Relaxed surfaces of Mn3Al2Si3O12 (Ia-3d)

Miller indices refer to the conventional cell with roughly a = 11.6 Å. A slab's termination, or an adsorbate's site, needn't be the most stable one. Unless it was free, the lattice is the bulk crystal's, which may come from another functional.

A (100) slab (16 Al, 24 Mn, 96 O and 24 Si atoms, net moment 2 μB), relaxed in r2SCAN+U with the first 68 atoms held:
160
Lattice="11.6229 0 0 0 11.6229 0 0 0 25.9029" pbc="T T F"
O 9.854 0.409 10.946
O 1.769 5.403 10.946
O 7.58 6.22 10.946
O 4.043 11.214 10.946
O 0.553 1.769 11.09
O 11.07 4.043 11.09
O 5.259 7.58 11.09
O 6.364 9.854 11.09
Al 0 0 11.499
Al 5.811 0 11.499
Mn 2.906 1.453 11.499
Si 8.717 1.453 11.499
Si 2.906 4.359 11.499
Mn 8.717 4.359 11.499
Al 0 5.811 11.499
Al 5.811 5.811 11.499
Mn 2.906 7.264 11.499
Si 8.717 7.264 11.499
Si 2.906 10.17 11.499
Mn 8.717 10.17 11.499
O 5.259 1.769 11.907
O 6.364 4.043 11.907
O 0.553 7.58 11.907
O 11.07 9.854 11.907
O 7.58 0.409 12.051
O 4.043 5.403 12.051
O 9.854 6.22 12.051
O 1.769 11.214 12.051
O 9.27 2.497 12.636
O 2.353 3.314 12.636
O 8.165 8.308 12.636
O 3.458 9.126 12.636
Mn 0 2.906 12.951
Si 5.811 2.906 12.951
Si 0 8.717 12.951
Mn 5.811 8.717 12.951
O 11.214 0.553 13.267
O 0.409 5.259 13.267
O 6.22 6.364 13.267
O 5.403 11.07 13.267
O 3.314 1.137 13.852
O 8.308 4.674 13.852
O 2.497 6.949 13.852
O 9.126 10.486 13.852
O 6.949 2.353 13.996
O 4.674 3.458 13.996
O 10.486 8.165 13.996
O 1.137 9.27 13.996
Mn 1.453 0 14.404
Si 4.359 0 14.404
Mn 7.264 0 14.404
Si 10.17 0 14.404
Al 2.906 2.906 14.404
Al 8.717 2.906 14.404
Si 1.453 5.811 14.404
Mn 4.359 5.811 14.404
Si 7.264 5.811 14.404
Mn 10.17 5.811 14.404
Al 2.906 8.717 14.404
Al 8.717 8.717 14.404
O 1.137 2.353 14.813
O 10.486 3.458 14.813
O 4.674 8.165 14.813
O 6.949 9.27 14.813
O 9.126 1.137 14.957
O 2.497 4.674 14.957
O 8.308 6.949 14.957
O 3.314 10.486 14.957
Si 0 8.717 7.064
Mn 0 2.906 7.312
O 0.442 0.847 7.441
O 11.181 4.965 7.441
O 5.664 5.987 7.441
O 5.959 11.447 7.441
O 9.143 6.924 7.972
O 2.48 10.51 7.972
O 8.344 1.217 8.071
O 3.279 4.595 8.071
O 1.18 8.201 8.135
O 10.443 9.233 8.135
O 4.571 2.128 8.271
O 7.052 3.683 8.271
Mn 4.401 0.255 8.431
Mn 7.222 5.557 8.431
Si 1.432 0.047 8.474
Si 7.188 0.079 8.463
Si 4.434 5.733 8.463
Si 10.191 5.764 8.474
Mn 10.126 0.019 8.596
Mn 1.497 5.792 8.596
O 3.379 6.997 8.743
Al 8.694 8.594 8.692
Al 2.928 8.841 8.692
O 8.244 10.438 8.743
Al 3.034 2.92 8.766
Al 8.589 2.891 8.766
O 10.43 2.459 9.003
O 1.193 3.353 9.003
O 6.994 8.098 9.046
O 4.629 9.336 9.046
O 2.552 1.108 9.073
O 9.071 4.703 9.073
O 11.243 6.323 9.638
O 0.38 11.112 9.638
O 6.318 0.574 9.773
Mn 5.811 2.906 9.81
O 5.305 5.237 9.773
Mn 0 8.717 10.025
Si 5.811 8.717 9.981
Si 0 2.906 10.061
O 8.143 2.528 10.438
O 3.48 3.283 10.438
O 9.318 8.328 10.388
O 2.305 9.107 10.388
O 5.419 0.625 15.448
O 6.204 5.186 15.448
O 0.365 6.249 15.535
O 11.258 11.185 15.535
Mn 5.811 2.906 15.799
Si 5.811 8.717 15.817
Si 0 2.906 15.932
O 2.413 8.26 16.255
O 9.21 9.175 16.255
O 3.489 2.517 16.425
O 8.134 3.295 16.425
Mn 0 8.717 16.389
O 4.066 6.163 16.813
O 7.557 11.272 16.813
O 10.978 1.759 16.886
O 0.644 4.052 16.886
O 6.262 7.56 16.864
O 5.361 9.874 16.864
Al 5.765 0.01 17.077
Mn 8.855 1.402 17.135
Mn 2.767 4.409 17.135
Al 5.858 5.801 17.077
Al 11.618 0.092 17.323
Al 0.005 5.719 17.323
Si 2.969 7.248 17.431
Si 8.654 10.186 17.431
Mn 8.795 7.325 17.471
Mn 2.828 10.109 17.471
O 6.288 1.632 17.626
O 5.335 4.18 17.626
O 10.763 7.222 17.555
O 0.86 10.212 17.555
O 4.105 0.132 17.783
Si 3.286 1.559 17.816
Si 8.336 4.252 17.816
O 7.518 5.68 17.783
O 1.74 1.166 17.935
O 9.883 4.645 17.935
O 1.781 6.204 17.912
O 9.842 11.23 17.912
Si 5.811 2.906 18.504
O 3.776 8.213 18.487
O 7.847 9.221 18.487
Mn 5.811 8.717 18.576
O 4.264 2.408 18.983
O 7.359 3.404 18.983

A (110) slab (16 Al, 24 Mn, 96 O and 24 Si atoms), relaxed in r2SCAN+U with the first 76 atoms held:
160
Lattice="10.0657 0 0 -3.3552 9.49 0 0 0 30.7172" pbc="T T F"
O 7.177 4.209 11.351
O 4.567 5.281 11.351
O 0.74 0.87 11.929
O 0.938 8.62 11.929
O 3.254 1.759 12.109
O -1.576 7.731 12.109
O 8.287 1.935 12.211
O 3.457 7.555 12.211
Si 9.227 0.593 12.277
Mn -0.839 4.152 12.277
Mn 2.516 5.338 12.277
Si 2.516 8.897 12.277
O 1.212 3.379 12.789
O 0.466 6.111 12.789
O 5.772 2.535 12.891
O 5.971 6.955 12.891
Mn 2.516 0 13.304
Si 4.194 2.373 13.304
Mn 5.872 4.745 13.304
Si -2.516 7.118 13.304
O 3.821 3.915 13.717
O 7.922 5.575 13.717
O 8.961 0.104 13.819
O 2.782 9.386 13.819
Mn 7.549 1.779 14.331
Si 0.839 2.966 14.331
Si 0.839 6.524 14.331
Mn 4.194 7.711 14.331
O -0.74 3.405 14.397
O 2.417 6.085 14.397
O 3.929 1.281 14.499
O -2.251 8.209 14.499
O 1.104 1.385 14.679
O 0.573 8.105 14.679
O 6.812 3.693 15.257
O 4.931 5.797 15.257
Al 0 0 15.359
Al 5.033 0 15.359
Al -1.678 4.745 15.359
Al 3.355 4.745 15.359
O 1.779 3.693 15.46
O -0.101 5.797 15.46
O 6.137 1.385 16.038
O 5.606 8.105 16.038
O 8.961 1.281 16.218
O 2.782 8.209 16.218
O 4.293 3.405 16.32
O 7.45 6.085 16.32
Mn 2.516 1.779 16.386
Si 5.872 2.966 16.386
Si 5.872 6.524 16.386
Mn -0.839 7.711 16.386
O 3.929 0.104 16.898
O -2.251 9.386 16.898
O -1.212 3.915 17
O 2.889 5.575 17
Mn 7.549 0 17.413
Si -0.839 2.373 17.413
Mn 0.839 4.745 17.413
Si 2.516 7.118 17.413
O 0.74 2.535 17.827
O 0.938 6.955 17.827
O 6.244 3.379 17.928
O 5.499 6.111 17.928
Si 4.194 0.593 18.441
Mn 4.194 4.152 18.441
Mn 7.549 5.338 18.441
Si -2.516 8.897 18.441
O 3.254 1.935 18.506
O -1.576 7.555 18.506
O 8.287 1.759 18.608
O 3.457 7.731 18.608
O 5.772 0.87 18.788
O 5.971 8.62 18.788
O 2.144 4.209 19.366
O -0.466 5.281 19.366
O 0.561 8.336 6.873
O 5.623 1.466 7.281
Al 1.833 9.363 7.335
O 1.863 0.185 7.447
O -1.609 6.951 7.55
O 5.407 8.371 7.627
O 1.903 2.878 7.671
Si -0.756 8.278 7.821
Mn 6.284 6.759 7.917
O -0.865 3.698 8.046
Mn 6.25 3.076 8.166
O 1.951 5.867 8.173
Si 1.495 1.472 8.315
Mn -0.319 5.536 8.257
Al 2.547 4.24 8.468
O 4.288 4.404 8.608
O -0.089 1.281 8.673
O 6.913 4.907 8.769
O 2.297 8.582 8.804
Mn 4.531 9.321 9.029
Si -0.841 2.643 9.221
Si 2.483 7.014 9.282
O -0.475 8.291 9.496
O 7.715 2.093 9.599
O 4.038 7.076 9.664
O 2.202 1.342 9.796
Si 4.314 4.116 10.224
Si 7.434 5.388 10.219
Mn 4.165 0.665 10.335
O 5.188 2.754 10.298
O 2.655 3.859 10.371
O -1.027 5.738 10.392
O 6.635 6.813 10.358
Mn -2.461 8.755 10.37
O 0.065 3.1 10.502
O 1.56 6.557 10.522
O 5.498 8.982 11.114
O 6.214 0.537 11.167
Al 6.746 2.317 11.238
Al 1.626 2.4 11.244
Al 0.007 7.102 11.225
Al 5.002 7.129 11.219
O 1.179 0.538 19.548
Al 1.713 2.315 19.48
Al 6.66 2.401 19.473
Al -0.031 7.13 19.499
Al 5.041 7.102 19.492
O 0.466 8.982 19.604
O 5.099 3.098 20.218
O 6.594 6.556 20.193
O 7.688 3.859 20.346
O 4.006 5.738 20.326
Mn 2.578 8.758 20.339
Mn 9.201 0.664 20.383
O 0.156 2.754 20.421
O 1.603 6.814 20.363
Si -0.719 4.116 20.494
Si 2.401 5.389 20.499
O 7.236 1.341 20.92
O 2.682 2.091 21.117
O -0.996 7.074 21.052
O 4.559 8.292 21.222
Si 7.514 7.015 21.435
Si 4.191 2.638 21.496
Mn -0.483 9.307 21.708
O -2.735 8.584 21.91
O 4.943 1.275 22.044
O 1.885 4.908 21.951
O -0.745 4.406 22.109
Al 7.579 4.243 22.248
Si 6.528 1.472 22.401
Mn 4.699 5.53 22.465
O 6.981 5.868 22.543
Mn 1.225 3.074 22.551
O 4.164 3.689 22.675
Mn 1.246 6.761 22.8
Si 4.28 8.281 22.897
O 6.932 2.88 23.043
O 0.352 8.346 23.106
O 3.422 6.958 23.172
O 6.897 0.187 23.271
O 0.604 1.466 23.441
Al -3.193 9.364 23.381
O 5.598 8.34 23.844

A (100) slab (16 Al, 24 Mn, 96 O and 24 Si atoms, net moment 0.7 μB), relaxed in r2SCAN+U with the first 68 atoms held:
160
Lattice="11.6229 0 0 0 11.6229 0 0 0 25.5871" pbc="T T F"
O 1.769 0.409 10.946
O 9.854 5.403 10.946
O 4.043 6.22 10.946
O 7.58 11.214 10.946
O 11.07 1.769 11.09
O 0.553 4.043 11.09
O 6.364 7.58 11.09
O 5.259 9.854 11.09
Al 0 0 11.499
Al 5.811 0 11.499
Si 2.906 1.453 11.499
Mn 8.717 1.453 11.499
Mn 2.906 4.359 11.499
Si 8.717 4.359 11.499
Al 0 5.811 11.499
Al 5.811 5.811 11.499
Si 2.906 7.264 11.499
Mn 8.717 7.264 11.499
Mn 2.906 10.17 11.499
Si 8.717 10.17 11.499
O 6.364 1.769 11.907
O 5.259 4.043 11.907
O 11.07 7.58 11.907
O 0.553 9.854 11.907
O 4.043 0.409 12.051
O 7.58 5.403 12.051
O 1.769 6.22 12.051
O 9.854 11.214 12.051
O 2.353 2.497 12.636
O 9.27 3.314 12.636
O 3.458 8.308 12.636
O 8.165 9.126 12.636
Mn 0 2.906 12.951
Si 5.811 2.906 12.951
Si 0 8.717 12.951
Mn 5.811 8.717 12.951
O 0.409 0.553 13.267
O 11.214 5.259 13.267
O 5.403 6.364 13.267
O 6.22 11.07 13.267
O 8.308 1.137 13.852
O 3.314 4.674 13.852
O 9.126 6.949 13.852
O 2.497 10.486 13.852
O 4.674 2.353 13.996
O 6.949 3.458 13.996
O 1.137 8.165 13.996
O 10.486 9.27 13.996
Si 1.453 0 14.404
Mn 4.359 0 14.404
Si 7.264 0 14.404
Mn 10.17 0 14.404
Al 2.906 2.906 14.404
Al 8.717 2.906 14.404
Mn 1.453 5.811 14.404
Si 4.359 5.811 14.404
Mn 7.264 5.811 14.404
Si 10.17 5.811 14.404
Al 2.906 8.717 14.404
Al 8.717 8.717 14.404
O 10.486 2.353 14.813
O 1.137 3.458 14.813
O 6.949 8.165 14.813
O 4.674 9.27 14.813
O 2.497 1.137 14.957
O 9.126 4.674 14.957
O 3.314 6.949 14.957
O 8.308 10.486 14.957
Si 5.811 2.906 6.993
Si 0 8.717 7.007
Mn 5.811 8.717 7.237
Mn 0 2.906 7.296
O 11.112 0.89 7.374
O 0.511 4.922 7.374
O 6.269 6.611 7.406
O 5.354 10.823 7.406
O 3.267 1.1 8.019
O 8.356 4.711 8.019
O 2.527 6.902 8.004
O 9.096 10.532 8.004
O 6.978 2.427 8.071
O 4.645 3.384 8.071
O 10.458 8.231 8.082
O 1.165 9.203 8.082
Si 10.137 0.131 8.445
Si 1.486 5.68 8.445
Si 7.288 5.913 8.463
Si 4.335 11.522 8.463
Mn 1.428 0.078 8.692
Al 3.03 2.801 8.733
Al 8.593 3.01 8.733
Mn 10.195 5.733 8.692
Mn 4.415 5.9 8.655
Al 2.792 8.606 8.723
Al 8.831 8.828 8.723
Mn 7.208 11.534 8.655
O 9.015 1.22 8.98
O 1.18 2.403 8.997
O 10.443 3.408 8.997
O 2.608 4.592 8.98
O 8.403 7.027 8.971
O 4.633 8.218 8.984
O 6.989 9.216 8.984
O 3.22 10.407 8.971
O 5.371 0.49 9.625
O 6.252 5.321 9.625
O 0.428 6.266 9.591
O 11.195 11.168 9.591
Si 0 2.906 10.078
Mn 5.811 2.906 10.098
Mn 0 8.717 10.094
Si 5.811 8.717 10.069
O 3.534 2.476 10.386
O 8.089 3.335 10.386
O 2.275 8.284 10.379
O 9.348 9.15 10.379
O 6.149 0.517 15.472
O 5.474 5.294 15.472
O 11.286 6.339 15.468
O 0.337 11.096 15.468
Si 0 2.906 15.934
Si 5.811 8.717 15.937
O 8.066 2.36 16.096
O 3.557 3.451 16.096
O 9.38 8.183 16.095
O 2.243 9.251 16.095
Mn 5.811 2.906 16.212
Mn 0 8.717 16.224
O 0.578 1.729 16.842
O 11.045 4.082 16.842
O 5.228 7.545 16.849
O 6.395 9.89 16.849
Al 0.101 0.063 17.196
Al 11.522 5.748 17.196
Al 5.713 5.878 17.201
Al 5.91 11.557 17.201
O 9.866 0.607 17.295
O 1.757 5.204 17.295
O 7.58 6.43 17.266
O 4.043 11.005 17.266
Si 8.557 1.656 17.485
Si 3.066 4.156 17.485
Si 8.882 7.467 17.478
Si 2.74 9.967 17.478
O 5.095 1.519 17.631
O 6.528 4.293 17.631
O 0.714 7.363 17.582
O 10.908 10.071 17.582
Mn 2.536 7.001 17.741
Mn 9.087 10.433 17.741
Mn 3.297 1.181 17.76
Mn 8.326 4.631 17.76
O 7.56 0.375 17.912
O 4.063 5.437 17.912
O 9.884 6.196 17.915
O 1.739 11.238 17.915
O 2.841 2.888 18.46
O 8.782 2.923 18.46
O 2.975 8.703 18.458
O 8.648 8.731 18.458
